Relaxed crystal structures

NaCaAsO4 (Cmcm), relaxed in r2SCAN+rVV10:
{"group": "Cmcm", "cell": {"a": 5.805, "b": 9.165, "c": 7.109}, "sites": [["Na", "4c", 0, 0.3193, 0.25], ["Ca", "4a", 0, 0, 0], ["As", "4c", 0, 0.6502, 0.25], ["O", "8f", 0, 0.2459, 0.5569], ["O", "8g", 0.2353, 0.538, 0.25]]}

Ge5O(AsO4)6 (R-3), relaxed in r2SCAN+rVV10:
{"group": "R-3", "cell": {"a": 8.163, "c": 25.978}, "sites": [["Ge", "3a", 0, 0, 0], ["Ge", "6c", 0, 0, 0.1769], ["Ge", "6c", 0, 0, 0.4341], ["As", "18f", 0.2869, 0.2611, 0.0921], ["O", "3b", 0, 0, 0.5], ["O", "18f", 0.1137, 0.2198, 0.1347], ["O", "18f", 0.2214, 0.1292, 0.0389], ["O", "18f", 0.378, 0.4947, 0.0746], ["O", "18f", 0.4553, 0.2245, 0.1153]]}

SbO(AsO4) (P21/c), relaxed in r2SCAN+rVV10:
{"group": "P2_1/n", "cell": {"a": 7.584, "b": 7.282, "c": 6.541, "beta": 88.78}, "sites": [["Sb", "4e", 0.2519, 0.1227, 0.2417], ["As", "4e", 0.8724, 0.8728, 0.2515], ["O", "4e", 0.1777, 0.3714, 0.283], ["O", "4e", 0.9941, 0.0663, 0.2221], ["O", "4e", 0.992, 0.6792, 0.2673], ["O", "4e", 0.7388, 0.9045, 0.4559], ["O", "4e", 0.7309, 0.85, 0.0602]]}

SbO(AsO4) (C2), relaxed in r2SCAN+rVV10:
{"group": "C2", "cell": {"a": 12.482, "b": 4.652, "c": 5.14, "beta": 102.68}, "sites": [["Sb", "4c", 0.1403, 0.25, 0.0422], ["As", "4c", 0.1284, 0.7444, 0.5239], ["O", "2a", 0, 0.0758, 0], ["O", "2b", 0, 0.9142, 0.5], ["O", "4c", 0.1061, 0.4309, 0.6945], ["O", "4c", 0.1001, 0.5888, 0.2135], ["O", "4c", 0.3005, 0.4045, 0.1411], ["O", "4c", 0.3041, 0.5489, 0.6119]]}
